Relaxed structures: Pbcn Mo2C(111) on Cmc21 Si2N2O(110)

2 cells of Mo2C(111) on 4 of Si2N2O(110), with [10-1] along [1-12]; the film is strained by +2.8% and +0.3% in the plane and −1.3% along its normal. The learned potential PET-MAD placed the film on the substrate, for up to three pairs of terminations. DFT then relaxed up to 6 Å on each side of the interface, with the rest of the substrate held and the rest of the film rigid, and the same atoms of each slab alone.

The interface (32 C, 64 Mo, 64 N, 32 O and 64 Si atoms), relaxed in r2SCAN+rVV10:
256
Lattice="4.8488 5.2174 0 -9.6977 10.4348 0 0 0 43.2" pbc="T T F"
N 0.728 2.258 6.952
N -4.121 7.476 6.952
N 0.728 7.476 6.952
N -4.121 12.693 6.952
Si 2.231 2.621 7.369
Si -2.618 7.838 7.369
Si 2.231 7.838 7.369
Si -2.618 13.056 7.369
O -2.034 4.103 7.479
O 2.815 4.103 7.479
O -6.883 9.321 7.479
O -2.034 9.321 7.479
N -1.668 6.679 8.111
N 3.181 6.679 8.111
N -6.517 11.897 8.111
N -1.668 11.897 8.111
Si 0.028 1.683 8.352
Si -4.821 6.901 8.352
Si 0.028 6.901 8.352
Si -4.821 12.118 8.352
Si -2.423 5.224 8.631
Si 2.426 5.224 8.631
Si -7.272 10.442 8.631
Si -2.423 10.442 8.631
N -4.104 5.407 8.92
N 0.745 5.407 8.92
N -8.953 10.624 8.92
N -4.104 10.624 8.92
O 0.22 2.77 9.586
O -4.628 7.987 9.586
O 0.22 7.987 9.586
O -4.628 13.204 9.586
Si -0.003 4.314 10.037
Si -4.852 9.531 10.037
Si -0.003 9.531 10.037
Si -4.852 14.749 10.037
N -1.681 4.71 10.096
N 3.168 4.71 10.096
N -6.53 9.927 10.096
N -1.681 9.927 10.096
N -4.102 4.506 11.576
N 0.747 4.506 11.576
Si -2.429 4.879 11.639
Si 2.42 4.879 11.639
N -8.95 9.723 11.576
N -4.102 9.723 11.576
Si -7.277 10.097 11.639
Si -2.429 10.097 11.639
O -2.17 6.391 12.17
O 2.679 6.391 12.17
O -7.019 11.609 12.17
O -2.17 11.609 12.17
N -1.675 3.775 12.73
N 3.174 3.775 12.73
N -6.524 8.992 12.73
N -1.675 8.992 12.73
Si -0.001 4.005 13.046
Si -4.85 9.223 13.046
Si -0.001 9.223 13.046
Si -4.85 14.44 13.046
Si -2.425 7.545 13.284
Si 2.423 7.545 13.284
Si -7.274 12.763 13.284
Si -2.425 12.763 13.284
N 0.749 2.558 13.6
N -4.1 7.776 13.6
N 0.749 7.776 13.6
N -4.1 12.993 13.6
O -4.594 5.16 14.161
O 0.255 5.16 14.161
O -9.443 10.377 14.161
O -4.594 10.377 14.161
Si -0.001 1.455 14.696
Si -4.85 6.672 14.696
Si -0.001 6.672 14.696
Si -4.85 11.89 14.696
N -1.675 1.84 14.761
N -6.524 7.058 14.761
N -1.675 7.058 14.761
N -6.524 12.275 14.761
N 0.749 1.605 16.238
N -4.1 6.823 16.238
N 0.749 6.823 16.238
N -4.1 12.04 16.238
Si -2.425 7.208 16.303
Si 2.423 7.208 16.303
Si -7.274 12.426 16.303
Si -2.426 12.426 16.303
O -2.17 3.503 16.838
O 2.679 3.503 16.838
O -7.019 8.721 16.838
O -2.17 8.721 16.838
N -1.675 6.105 17.399
N 3.174 6.105 17.399
N -6.524 11.322 17.399
N -1.675 11.322 17.399
Si -0.001 1.118 17.715
Si -4.85 6.335 17.715
Si -0.001 6.335 17.715
Si -4.85 11.553 17.715
Si -2.426 4.658 17.953
Si 2.423 4.658 17.953
Si -7.274 9.875 17.953
Si -2.425 9.875 17.953
N -4.1 4.888 18.269
N 0.749 4.888 18.269
N -8.949 10.106 18.269
N -4.1 10.106 18.269
O 0.255 2.272 18.829
O -4.594 7.489 18.829
O 0.255 7.489 18.829
O -4.594 12.707 18.829
Si -0.007 8.993 19.343
Si 0.002 3.778 19.363
N -1.667 4.133 19.414
N 3.167 4.174 19.444
Si -4.854 9.012 19.375
N -6.531 9.414 19.445
N -1.678 9.382 19.416
Si -4.853 14.22 19.368
N 0.748 3.902 20.93
Si -2.434 4.295 20.944
N 0.772 9.058 20.853
N -4.12 9.284 20.915
Si -2.424 9.611 20.948
N -4.107 14.405 20.918
Si 2.423 4.354 20.993
Si -7.284 9.608 20.986
O -2.237 5.865 21.314
O -2.158 11.155 21.372
O 2.636 5.872 21.512
O -7.109 11.133 21.527
N -1.681 8.468 22.022
N -1.689 3.222 22.105
N -6.531 8.546 22.113
N -6.512 13.719 22.12
Si 0.007 8.587 22.313
Si -0.02 3.417 22.39
Si -4.849 8.797 22.41
Si -4.815 13.88 22.4
Si -2.455 6.995 22.466
Si -2.418 12.249 22.558
Si 2.398 6.97 22.71
N -4.121 7.293 22.748
Si -7.215 12.245 22.71
N -4.077 12.431 22.932
N 0.704 7.162 22.973
N 0.805 2.075 23.165
O 0.362 9.824 23.283
O 0.308 4.535 23.579
O -4.56 14.992 23.611
O -4.539 9.84 23.664
Si -4.801 6.12 23.804
N -1.792 6.344 23.892
N -1.627 11.652 23.925
Si -0.106 6.109 24.136
N 3.206 6.463 24.111
Si 0.005 0.864 24.171
N -6.428 11.886 24.16
Si -4.755 11.437 24.257
Mo -6.381 13.719 25.349
Mo 0.953 3.39 25.388
Mo -2.985 5.952 25.461
Mo -1.585 10.798 25.733
C 0.512 1.19 25.987
Mo 3.179 6.281 26.202
Mo -3.952 8.891 26.239
C -1.839 8.947 26.418
C -5.625 10.205 26.402
C 1.627 7.692 26.455
Mo -6.972 8.667 26.506
Mo 0.278 6.119 26.576
Mo -7.204 11.558 26.799
Mo -4.325 11.819 26.771
Mo -1.911 4.045 26.959
Mo 0.129 8.987 27.134
C 0.214 4.088 27.224
C -2.227 11.902 27.243
C -5.853 13.251 27.229
C -3.437 5.446 27.413
Mo -4.474 14.898 27.381
Mo -2.094 7.211 27.542
Mo -4.941 6.838 27.695
Mo 2.269 4.209 27.794
Mo 0.09 2.128 28.036
Mo -2.474 10.061 28.278
Mo -5.235 9.722 28.494
Mo 2.086 7.097 28.575
Mo -2.617 13.053 28.984
Mo -0.197 5.137 29.061
Mo -5.561 12.76 29.24
Mo -3.035 4.896 29.324
C -4.217 14.409 29.44
C -1.761 6.597 29.547
C -5.417 7.848 29.508
C 1.846 5.242 29.553
Mo -0.448 8.242 29.739
Mo -7.739 10.832 29.665
Mo 3.929 5.285 30.029
Mo -3.375 7.9 30.102
C 0.397 1.705 30.159
C -5.69 10.851 30.246
C 1.621 8.22 30.284
C -2.039 9.547 30.269
Mo 1.711 3.32 30.473
Mo -0.721 11.178 30.502
Mo -1.158 3.087 30.727
Mo -3.643 10.928 30.724
Mo 1.417 6.371 31.247
Mo -5.856 8.979 31.247
Mo -1.436 6.037 31.517
Mo -3.86 13.864 31.517
Mo -3.673 4.144 31.976
Mo -6.097 11.97 31.976
Mo 0.675 1.263 32.282
Mo -1.75 9.089 32.282
C 2.035 2.865 32.515
C -1.613 4.169 32.476
C -0.39 10.691 32.515
C -4.037 11.995 32.476
Mo 3.34 4.516 32.671
Mo -3.933 7.125 32.671
Mo 0.441 4.163 33.05
Mo -1.983 11.99 33.05
C -1.904 7.192 33.237
C -4.328 15.018 33.237
C 1.756 5.83 33.253
C -5.518 8.439 33.253
Mo -1.775 2.27 33.426
Mo -4.199 10.096 33.426
Mo 0.155 7.208 33.694
Mo -7.118 9.817 33.694
Mo -2.025 5.287 34.2
Mo -4.449 13.114 34.2
Mo -0.108 10.068 34.535
Mo -7.382 12.677 34.535
Mo 0.108 0.378 35.028
Mo -2.316 8.204 35.028
Mo 1.992 5.486 35.262
Mo -5.282 8.095 35.262
C -1.405 1.776 35.549
C -3.83 9.602 35.549
Mo -0.109 3.442 35.587
C -0.296 8.273 35.621
C -7.569 10.881 35.621
Mo -2.533 11.268 35.587
Mo 1.847 8.353 35.765
Mo -5.426 10.962 35.765
C 1.891 3.573 36.139
C -5.383 6.182 36.139
Mo -0.348 6.308 36.168
Mo -7.621 8.916 36.168
C -1.701 4.684 36.344
Mo -3.366 6.038 36.303
C -4.125 12.511 36.344
Mo -5.791 13.864 36.303

The strained slab of Pbcn Mo2C(111) alone (32 C and 64 Mo atoms), relaxed in r2SCAN+rVV10:
96
Lattice="4.8488 5.2174 0 -9.6977 10.4348 0 0 0 24" pbc="T T F"
Mo 3.183 4.045 6.524
Mo -4.09 6.654 6.524
Mo 0.725 3.266 6.812
Mo -1.699 11.092 6.812
Mo 3.209 6.55 7.349
Mo -4.064 9.159 7.349
C 0.461 1.357 7.383
C 1.599 8.002 7.412
C -1.963 9.183 7.383
C -5.675 10.61 7.412
Mo 0.312 6.407 7.591
Mo -6.962 9.016 7.591
Mo -1.959 4.333 7.926
Mo -4.383 12.16 7.926
Mo 0.045 9.274 8.116
Mo -7.228 11.883 8.116
C -3.446 5.763 8.231
C -5.87 13.589 8.231
C 0.127 4.419 8.305
C -2.297 12.245 8.305
Mo -2.093 7.416 8.545
Mo -4.517 15.242 8.545
Mo 2.215 4.484 8.861
Mo -5.058 7.093 8.861
Mo -0.065 2.558 9.354
Mo -2.489 10.384 9.354
Mo 2.009 7.443 9.616
Mo -5.265 10.052 9.616
Mo -0.255 5.523 10.086
Mo -7.529 8.132 10.086
Mo -3.163 5.245 10.299
Mo -5.587 13.071 10.299
C 1.78 5.587 10.63
C -1.84 6.914 10.569
C -5.493 8.195 10.63
C -4.265 14.74 10.569
Mo -0.505 8.567 10.802
Mo -7.779 11.175 10.802
Mo 3.843 5.6 11.163
Mo -3.43 8.209 11.163
C 0.329 2.031 11.348
C 1.548 8.594 11.334
C -2.096 9.857 11.348
C -5.726 11.202 11.334
Mo 1.657 3.665 11.581
Mo -5.617 6.274 11.581
Mo -1.252 3.43 11.817
Mo -3.677 11.256 11.817
Mo 1.36 6.718 12.334
Mo -5.913 9.326 12.334
Mo -1.493 6.384 12.604
Mo -3.918 14.21 12.604
Mo -3.73 4.491 13.063
Mo -6.154 12.317 13.063
Mo 0.618 1.61 13.368
Mo -1.807 9.436 13.368
C 1.978 3.212 13.601
C -1.67 4.516 13.563
C -5.296 5.821 13.601
C -4.094 12.342 13.563
Mo 3.283 4.863 13.758
Mo -3.99 7.472 13.758
Mo 0.384 4.511 14.137
Mo -2.04 12.337 14.137
C 1.698 6.177 14.339
C -1.961 7.539 14.323
C -5.575 8.786 14.339
C -9.234 10.147 14.323
Mo -1.832 2.617 14.513
Mo -4.256 10.443 14.513
Mo 0.098 7.555 14.781
Mo -7.176 10.164 14.781
Mo -2.082 5.634 15.286
Mo -4.507 13.46 15.286
Mo 2.259 2.589 15.622
Mo -0.165 10.415 15.622
Mo 0.051 0.725 16.115
Mo -2.373 8.551 16.115
Mo 1.935 5.833 16.349
Mo -5.339 8.442 16.349
C -1.462 2.123 16.636
C -3.887 9.95 16.636
Mo -0.166 3.789 16.674
C -0.353 8.62 16.708
C -7.626 11.228 16.708
Mo -2.591 11.615 16.674
Mo -3.059 3.483 16.852
Mo -5.483 11.309 16.852
C 1.833 3.92 17.225
C -5.44 6.529 17.225
Mo -0.405 6.655 17.255
Mo -7.678 9.263 17.255
C -1.758 5.032 17.431
Mo -3.423 6.385 17.39
C -4.182 12.858 17.431
Mo -5.848 14.211 17.39

The interface (32 C, 64 Mo, 64 N, 32 O and 64 Si atoms), relaxed in r2SCAN+rVV10:
256
Lattice="4.8488 5.2174 0 -9.6977 10.4348 0 0 0 43.2" pbc="T T F"
N 0.728 2.258 6.799
N -4.121 7.476 6.799
N 0.728 7.476 6.799
N -4.121 12.693 6.799
Si 2.231 2.621 7.215
Si -2.618 7.838 7.215
Si 2.231 7.838 7.215
Si -2.618 13.056 7.215
O -2.034 4.103 7.325
O 2.815 4.103 7.325
O -6.883 9.321 7.325
O -2.034 9.321 7.325
N -1.668 6.679 7.957
N 3.181 6.679 7.957
N -6.517 11.897 7.957
N -1.668 11.897 7.957
Si 0.028 1.683 8.199
Si -4.821 6.901 8.199
Si 0.028 6.901 8.199
Si -4.821 12.118 8.199
Si -2.423 5.224 8.478
Si 2.426 5.224 8.478
Si -7.272 10.442 8.478
Si -2.423 10.442 8.478
N -4.104 5.407 8.766
N 0.745 5.407 8.766
N -8.953 10.624 8.766
N -4.104 10.624 8.766
O 0.22 2.77 9.433
O -4.628 7.987 9.433
O 0.22 7.987 9.433
O -4.628 13.204 9.433
Si -0.003 4.314 9.884
N -1.681 4.71 9.942
N 3.168 4.71 9.942
Si -4.852 9.531 9.884
Si -0.003 9.531 9.884
N -6.53 9.927 9.942
N -1.681 9.927 9.942
Si -4.852 14.749 9.884
N -4.102 4.506 11.422
N 0.747 4.506 11.422
N -8.95 9.723 11.422
N -4.102 9.723 11.422
Si -2.429 4.879 11.486
Si 2.42 4.879 11.486
Si -7.277 10.097 11.486
Si -2.429 10.097 11.486
O -2.17 6.391 12.017
O 2.679 6.391 12.017
O -7.019 11.609 12.017
O -2.17 11.609 12.017
N -1.675 3.775 12.577
N 3.174 3.775 12.577
N -6.524 8.992 12.577
N -1.675 8.992 12.577
Si -0.001 4.005 12.893
Si -4.85 9.223 12.893
Si -0.001 9.223 12.893
Si -4.85 14.44 12.893
Si -2.425 7.545 13.131
Si 2.423 7.545 13.131
Si -7.274 12.763 13.131
Si -2.425 12.763 13.131
N 0.749 2.558 13.447
N -4.1 7.776 13.447
N 0.749 7.776 13.447
N -4.1 12.993 13.447
O -4.594 5.16 14.007
O 0.255 5.16 14.007
O -9.443 10.377 14.007
O -4.594 10.377 14.007
Si -0.001 1.455 14.543
Si -4.85 6.672 14.543
Si -0.001 6.672 14.543
Si -4.85 11.89 14.543
N -1.675 1.84 14.608
N -6.524 7.058 14.608
N -1.675 7.058 14.608
N -6.524 12.275 14.608
N 0.749 1.605 16.084
N -4.1 6.823 16.084
N 0.749 6.823 16.084
Si -2.425 7.208 16.15
Si 2.423 7.208 16.15
N -4.1 12.04 16.084
Si -7.274 12.426 16.15
Si -2.426 12.426 16.15
O -2.17 3.503 16.685
O 2.679 3.503 16.685
O -7.019 8.721 16.685
O -2.17 8.721 16.685
N -1.675 6.105 17.245
N 3.174 6.105 17.245
N -6.524 11.322 17.245
N -1.675 11.322 17.245
Si -0.001 1.118 17.561
Si -4.85 6.335 17.561
Si -0.001 6.335 17.561
Si -4.85 11.553 17.561
Si -2.426 4.658 17.799
Si 2.423 4.658 17.799
Si -7.274 9.875 17.799
Si -2.425 9.875 17.799
N -4.1 4.888 18.115
N 0.749 4.888 18.115
N -8.949 10.106 18.115
N -4.1 10.106 18.115
O 0.255 2.272 18.676
O -4.594 7.489 18.676
O 0.255 7.489 18.676
O -4.594 12.707 18.676
Si -0.013 3.785 19.203
Si -4.86 9.004 19.228
Si 0.003 8.992 19.206
N -1.676 9.294 19.231
Si -4.847 14.218 19.192
N 3.169 4.132 19.262
N -1.676 4.225 19.314
N -6.518 9.476 19.309
N 0.753 3.887 20.747
Si -2.44 9.551 20.741
N -4.093 14.433 20.707
Si 2.426 4.311 20.8
N -4.103 9.102 20.782
N 0.75 9.153 20.759
O -2.341 11.178 20.846
Si -2.433 4.36 20.875
Si -7.281 9.654 20.863
O 2.591 5.876 21.192
O -2.213 5.839 21.553
O -7.09 11.121 21.561
N -1.677 3.163 21.906
N -6.532 8.454 21.873
N -1.671 8.533 21.923
N -6.523 13.744 21.977
Si -2.506 12.176 22.117
Si -0.028 3.44 22.183
Si 0.028 8.638 22.245
Si -4.82 13.914 22.178
Si -4.884 8.715 22.278
Si 2.41 6.91 22.433
Si -2.394 7.094 22.615
N -4.13 12.419 22.592
Si -7.17 12.299 22.717
N 0.776 7.191 22.829
N -4.097 7.308 22.983
N 0.801 2.192 23.087
O -4.366 15.098 23.2
O 0.078 4.648 23.308
O 0.507 9.775 23.345
N -1.754 11.295 23.339
O -4.701 9.869 23.41
Si -4.973 6.007 23.762
N 3.123 6.22 23.821
Si -0.029 0.821 23.923
Si -0.012 6.189 24.01
Si -4.682 11.456 23.967
N -1.533 6.88 24.057
N -6.331 11.973 24.164
Mo 0.528 3.461 25.126
Mo -2.286 11.369 25.246
Mo 2.693 5.228 25.61
C 0.481 5.456 25.729
Mo -4.709 7.8 25.789
Mo -1.794 8.026 25.893
C -6.844 7.993 25.964
C -5.455 14.308 25.962
C -3.07 6.485 26.078
Mo -8.967 10.656 26.159
Mo -6.776 12.691 26.201
Mo -4.375 4.923 26.324
C -2.836 3.543 26.652
Mo -1.513 5.162 26.66
C -1.665 10.021 26.661
C -5.275 11.322 26.72
Mo -3.985 12.985 26.669
C 0.842 2.303 26.796
Mo 0.657 7.199 26.948
Mo -6.537 9.718 27.05
Mo -1.247 2.191 27.225
Mo -3.718 9.98 27.21
Mo 1.002 4.241 27.677
Mo -6.197 6.694 27.761
Mo 3.78 4.497 28.032
Mo -3.466 7.102 28.072
Mo -1.203 9.01 28.501
Mo -8.463 11.669 28.531
Mo -3.116 4.022 28.782
Mo -5.602 11.896 28.784
C -0.829 1.156 28.999
C 0.359 7.619 28.962
C -3.245 8.981 29.02
C -6.903 10.217 29.024
Mo -0.954 5.948 29.203
Mo -3.381 13.79 29.252
Mo 1.96 6.345 29.548
Mo -5.316 8.907 29.576
C 0.654 4.693 29.745
C -6.644 7.269 29.745
C -3.009 5.946 29.765
C -5.436 13.8 29.765
Mo -0.696 3.056 29.967
Mo -3.129 10.864 29.98
Mo 2.216 3.303 30.26
Mo -5.058 5.884 30.262
Mo 4.453 5.227 30.752
Mo -2.82 7.835 30.752
Mo 0.033 8.169 31.022
Mo -7.24 10.777 31.022
Mo -2.589 4.855 31.488
Mo -5.013 12.681 31.488
Mo 0.35 5.128 31.785
Mo -6.923 7.736 31.785
C -0.997 3.504 31.968
C 0.212 10.041 31.998
C -3.422 11.33 31.968
C -7.061 12.65 31.998
Mo 2.529 7.084 32.193
Mo -4.744 9.692 32.193
Mo 0.584 2.207 32.569
Mo -1.84 10.033 32.569
C 0.495 7.011 32.747
C -6.779 9.62 32.747
C 4.108 5.779 32.765
C -3.165 8.387 32.765
Mo 2.789 4.126 32.944
Mo -4.485 6.735 32.944
Mo -1.571 7.018 33.202
Mo -8.844 9.627 33.202
Mo 0.621 8.895 33.72
Mo -6.652 11.504 33.72
Mo -1.366 4.026 33.955
Mo -3.79 11.852 33.955
Mo 0.945 5.987 34.567
Mo -6.328 8.595 34.567
Mo 3.832 6.207 34.787
Mo -3.441 8.815 34.787
C -1.164 5.945 34.953
C -3.589 13.771 34.953
Mo 1.135 3.018 35.145
C 2.485 4.635 35.087
C -4.788 7.244 35.087
Mo -1.29 10.844 35.145
Mo -3.279 5.837 35.335
Mo -5.704 13.663 35.335
Mo -1.034 7.901 35.718
Mo -8.307 10.51 35.718
C -0.862 2.807 35.826
C -3.286 10.633 35.826
Mo 1.887 8.229 35.925
C 0.209 9.54 35.856
Mo -5.386 10.838 35.925
C -7.065 12.149 35.856
Mo -0.806 4.735 36.457
Mo -3.23 12.561 36.457

The strained slab of Pbcn Mo2C(111) alone (32 C and 64 Mo atoms), relaxed in r2SCAN+rVV10:
96
Lattice="4.8488 5.2174 0 -9.6977 10.4348 0 0 0 25.6" pbc="T T F"
Mo 0.435 3.421 7.185
Mo -1.989 11.247 7.185
Mo 2.635 5.174 7.766
C 0.496 5.338 7.754
C -2.967 6.453 7.79
Mo -4.638 7.782 7.766
C -6.777 7.947 7.754
C -5.392 14.279 7.79
Mo -1.709 8.093 7.963
Mo -8.982 10.701 7.963
Mo -4.309 4.897 8.293
Mo -6.733 12.723 8.293
C -2.804 3.495 8.542
Mo -1.491 5.163 8.548
C -5.228 11.321 8.542
Mo -3.916 12.989 8.548
C 0.847 2.248 8.676
C -1.577 10.074 8.676
Mo 0.722 7.105 8.893
Mo -6.551 9.714 8.893
Mo -1.259 2.156 9.102
Mo -3.683 9.982 9.102
Mo 1.037 4.139 9.699
Mo -6.237 6.748 9.699
Mo 3.828 4.431 9.958
Mo -3.445 7.04 9.958
Mo -1.209 8.92 10.42
Mo -8.482 11.529 10.42
Mo -3.147 4.019 10.684
Mo -5.572 11.845 10.684
C -0.843 1.114 10.911
C 0.395 7.575 10.904
C -3.267 8.94 10.911
C -6.878 10.183 10.904
Mo -0.946 5.935 11.132
Mo -3.371 13.761 11.132
Mo 1.971 6.285 11.483
Mo -5.302 8.893 11.483
C 0.641 4.642 11.698
C -2.998 5.917 11.696
C -6.632 7.251 11.698
C -5.423 13.743 11.696
Mo -0.693 2.985 11.9
Mo -3.117 10.811 11.9
Mo 2.23 3.251 12.177
Mo -5.043 5.86 12.177
Mo 4.46 5.192 12.671
Mo -2.813 7.801 12.671
Mo 0.041 8.134 12.941
Mo -7.232 10.743 12.941
Mo -2.582 4.821 13.407
Mo -5.006 12.647 13.407
Mo 0.358 5.093 13.704
Mo -6.915 7.702 13.704
C -0.99 3.47 13.888
C 0.219 10.007 13.917
C -3.414 11.296 13.888
C -7.054 12.615 13.917
Mo 2.537 7.049 14.112
Mo -4.737 9.658 14.112
Mo 0.592 2.173 14.488
Mo -1.833 9.999 14.488
C 4.116 5.744 14.684
C 0.502 6.977 14.666
C -3.158 8.353 14.684
C -6.771 9.585 14.666
Mo 2.796 4.092 14.863
Mo -4.477 6.701 14.863
Mo -1.564 6.984 15.121
Mo -8.837 9.592 15.121
Mo 0.629 8.861 15.639
Mo -6.644 11.47 15.639
Mo -1.358 3.991 15.874
Mo -3.783 11.817 15.874
Mo 0.953 5.952 16.487
Mo -6.32 8.561 16.487
Mo 3.839 6.172 16.706
Mo -3.434 8.781 16.706
C -1.157 5.91 16.872
C -3.581 13.736 16.872
C 2.493 4.601 17.006
C -4.78 7.209 17.006
Mo 1.142 2.984 17.064
Mo -1.282 10.81 17.064
Mo -3.272 5.802 17.254
Mo -5.696 13.629 17.254
Mo -1.027 7.867 17.637
Mo -8.3 10.476 17.637
C -0.855 2.773 17.745
C -3.279 10.599 17.745
Mo 1.894 8.195 17.844
C 0.216 9.506 17.775
Mo -5.379 10.804 17.844
C -7.057 12.114 17.775
Mo -0.798 4.7 18.376
Mo -3.223 12.527 18.376
